Relaxed surfaces of SbNi2Te2 (P63/mmc)

Miller indices refer to the conventional cell with roughly a = 3.9 Å, c = 15.9 Å. A slab's termination, or an adsorbate's site, needn't be the most stable one. Unless it was free, the lattice is the bulk crystal's, which may come from another functional.

A (0001) slab (4 Ni, 2 Sb and 4 Te atoms), relaxed in RPBE:
10
Lattice="3.8973 0 0 -1.9487 3.3752 0 0 0 27.7164" pbc="T T F"
Te 0 2.25 5.74
Ni 0 0 7.019
Sb 1.949 1.125 8.363
Ni 0 0 9.708
Te 0 2.25 10.987
Te 1.949 1.125 16.73
Ni 0 0 18.009
Sb 0 2.25 19.354
Ni 0 0 20.698
Te 1.949 1.125 21.977

A (0001) slab with C added as an adsorbate (1 C, 12 Ni, 6 Sb and 12 Te atoms), relaxed in RPBE with the first 21 atoms held:
31
Lattice="0 6.7503 0 -5.846 3.3752 0 0 0 27.7164" pbc="T T F"
Te -3.897 2.25 4.49
Te 0 2.25 4.49
Te -1.949 5.625 4.49
Ni 0 0 5.769
Ni -1.949 3.375 5.769
Ni -3.897 6.75 5.769
Sb -1.949 1.125 7.113
Sb -3.897 4.5 7.113
Sb 0 4.5 7.113
Ni 0 0 8.458
Ni -1.949 3.375 8.458
Ni -3.897 6.75 8.458
Te -3.897 2.25 9.737
Te 0 2.25 9.737
Te -1.949 5.625 9.737
Te -1.949 1.125 15.48
Te -3.897 4.5 15.48
Te 0 4.5 15.48
Ni 0 0 16.759
Ni -1.949 3.375 16.759
Ni -3.897 6.75 16.759
Sb -3.858 2.227 18.069
Sb 0 2.296 18.069
Sb -1.988 5.603 18.069
Ni 0 0 19.348
Ni -1.949 3.375 19.493
Ni -3.897 6.75 19.493
Te -1.932 1.116 20.881
Te -3.914 4.491 20.881
Te 0 4.519 20.881
C 0 0 21.267

A (0001) slab with CH3 added as an adsorbate (1 C, 3 H, 12 Ni, 6 Sb and 12 Te atoms), relaxed in RPBE with the first 21 atoms held:
34
Lattice="0 6.7503 0 -5.846 3.3752 0 0 0 27.7164" pbc="T T F"
Te -3.897 2.25 4.49
Te 0 2.25 4.49
Te -1.949 5.625 4.49
Ni 0 0 5.769
Ni -1.949 3.375 5.769
Ni -3.897 6.75 5.769
Sb -1.949 1.125 7.113
Sb -3.897 4.5 7.113
Sb 0 4.5 7.113
Ni 0 0 8.458
Ni -1.949 3.375 8.458
Ni -3.897 6.75 8.458
Te -3.897 2.25 9.737
Te 0 2.25 9.737
Te -1.949 5.625 9.737
Te -1.949 1.125 15.48
Te -3.897 4.5 15.48
Te 0 4.5 15.48
Ni 0 0 16.759
Ni -1.949 3.375 16.759
Ni -3.897 6.75 16.759
Sb -0.017 2.258 18.051
Sb -1.932 5.633 18.051
Sb -3.898 8.979 18.051
Ni -1.928 3.36 19.454
Ni -0.022 6.733 19.455
Ni -3.898 6.771 19.454
Te -3.897 4.497 20.594
Te 0 4.496 20.723
Te -1.95 7.872 20.721
C -3.886 4.498 22.8
H -3.115 3.793 23.123
H -4.881 4.188 23.131
H -3.656 5.52 23.118
